Relaxed structures from a DFT study of interstitial H in amorphous In-Ga oxide (In:Ga = 1:5)

They can include metastable forms and reference structures, such as a clean host or a free molecule. Learned potentials proposed many of the starting structures, and made any amorphous part.

A periodic cell (Ga60HIn12O108, charge -1), relaxed in HSE06:
181
Lattice="12.9607 0 0 0 12.9607 0 0 0 12.9607" pbc="T T T"
O 4.912 11.809 0.146
O 3.232 4.987 0.236
Ga 5.428 0.996 0.301
O 12.85 2.256 0.283
Ga 11.91 3.878 0.466
O 10.658 9.849 0.489
Ga 4.559 6.231 0.788
O 7.856 10.86 0.907
Ga 3.099 12.252 0.916
O 5.062 2.865 0.967
O 10.977 6.748 0.966
O 0.518 4.943 1.062
O 3.497 7.703 1.104
Ga 8.649 12.613 1.058
O 7.662 3.476 1.165
Ga 11.589 11.735 1.202
Ga 9.36 2.838 1.31
O 1.054 7.904 1.334
O 5.601 9.396 1.293
O 8.101 7.864 1.407
In 12.107 8.57 1.404
O 2.3 2.643 1.574
Ga 6.152 11.231 1.554
O 4.272 0.541 1.726
O 2.661 10.575 1.74
O 6.876 0.103 1.809
Ga 9.601 5.813 1.845
Ga 0.549 1.49 1.857
O 1.637 12.92 1.945
O 10.666 4.056 2.029
O 5.826 5.598 1.959
O 12.727 10.53 1.987
O 9.132 1.24 2.114
Ga 6.138 3.802 2.223
In 9.226 9.657 2.175
O 9.974 11.692 2.224
O 12.026 0.363 2.268
Ga 1.56 4.15 2.315
Ga 4.112 9.535 2.315
Ga 3.73 2.095 2.538
H 12.148 5.787 2.704
Ga 2.1 7.346 2.755
Ga 1.186 11.311 2.758
Ga 7.343 7.458 3.043
O 0.357 2.951 3.122
O 2.557 5.519 3.052
O 10.919 8.572 3.143
O 5.021 11.131 3.069
Ga 7.511 1.025 3.337
O 4.476 3.523 3.538
O 8.76 6.23 3.517
O 7.715 9.27 3.547
O 11.851 5.76 3.621
O 3.394 8.464 3.579
O 6.885 2.769 3.657
In 10.673 0.104 3.796
O 3.41 1.098 4.128
O 0.806 7.576 4.072
In 11.741 3.662 4.228
O 5.975 7.248 4.233
Ga 4.592 12.528 4.219
Ga 11.793 7.537 4.418
O 8.806 0.597 4.544
Ga 3.694 4.999 4.481
O 0.818 11.371 4.546
O 6.228 0.288 4.735
O 9.822 3.853 4.959
O 11.354 1.613 5.183
Ga 9.406 5.601 5.178
Ga 7.107 9.54 5.226
O 10.859 11.486 5.232
Ga 6.007 3.084 5.261
Ga 4.061 8.255 5.3
Ga 3.11 2.15 5.622
O 2.551 3.913 5.585
O 5.398 4.851 5.578
O 3.48 6.489 5.611
Ga 12.396 10.546 5.574
O 3.748 11.756 5.606
Ga 6.621 6.611 5.804
O 10.727 6.72 5.797
Ga 1.284 7.871 5.846
O 12.449 8.727 5.829
O 5.357 9.479 5.794
O 7.881 11.024 5.894
In 9.249 2.009 6.002
O 12.768 3.747 6.129
O 7.854 8.055 6.056
O 2.641 8.964 6.308
In 1.874 12.154 6.279
Ga 7.053 12.625 6.306
O 4.795 2.206 6.399
O 7.974 5.501 6.38
O 7.372 2.783 6.537
O 2.028 1.218 6.717
Ga 9.607 11.549 6.655
Ga 12.058 2.218 6.835
O 0.634 6.402 6.77
Ga 1.297 4.653 6.928
O 8.642 0.179 7.102
O 0.295 11.063 7.123
Ga 4.426 5.566 7.166
O 5.549 7.021 7.266
O 9.854 9.726 7.31
In 4.399 10.643 7.306
O 10.421 2.501 7.639
Ga 7.471 4.249 7.645
Ga 8.711 8.372 7.605
In 11.736 7.034 7.652
O 5.843 12.221 7.683
O 12.843 1.036 7.974
O 2.913 5.193 8.074
O 10.876 11.808 8.098
Ga 5.021 2.572 8.213
O 5.687 4.321 8.228
O 2.665 11.415 8.152
Ga 1.589 1.759 8.501
O 0.97 3.598 8.538
O 9.7 7.102 8.497
Ga 1.218 10.365 8.588
O 12.195 8.843 8.752
O 7.444 9.046 8.784
Ga 10.903 10.113 8.79
O 3.355 2.483 8.938
O 8.779 4.298 8.931
Ga 5.933 7.885 8.892
O 4.711 9.343 8.896
Ga 12.124 12.729 9.047
O 1.812 8.775 9.322
O 6.121 1.66 9.371
Ga 9.977 2.855 9.372
O 12.481 6.093 9.41
Ga 6.115 12.755 9.43
Ga 2.814 4.168 9.617
O 6.999 6.446 9.65
Ga 8.785 6.027 9.678
O 4.545 6.989 9.93
O 0.163 11.333 9.877
Ga 3.483 8.493 10.004
O 1.56 0.826 10.056
Ga 12.783 4.384 10.075
O 7.703 11.959 10.058
O 11.56 3.053 10.213
O 10.906 0.408 10.253
O 8.71 1.835 10.26
Ga 7.846 10.036 10.317
O 9.884 10.38 10.319
In 0.23 7.912 10.421
O 4.56 12.256 10.361
Ga 9.115 0.035 10.698
Ga 5.644 5.589 10.694
O 4.274 4.288 10.829
Ga 3.079 0.416 10.893
Ga 7.058 2.416 10.9
O 1.521 4.284 10.96
O 6.864 4.18 11.328
O 6.224 9.856 11.28
O 9.349 5.789 11.369
O 11.391 7.965 11.472
O 8.464 8.7 11.56
Ga 4.693 10.8 11.558
O 1.702 7.055 11.7
O 3.495 9.368 11.659
Ga 0.687 11.331 11.706
Ga 10.17 9.292 11.789
O 12.214 5.065 11.935
In 11.455 1.269 12.038
O 6.765 1.074 12.074
O 3.891 1.605 12.051
Ga 10.904 6.331 12.115
O 0.725 9.543 12.083
O 2.365 12.105 12.13
O 5.931 6.531 12.413
Ga 3.928 3.404 12.483
Ga 1.45 5.402 12.46
O 9.581 12.943 12.484
O 12.349 12.302 12.579
O 10.339 2.914 12.727
Ga 2.153 8.517 12.842
In 6.826 8.527 12.825
In 7.84 5.248 12.918
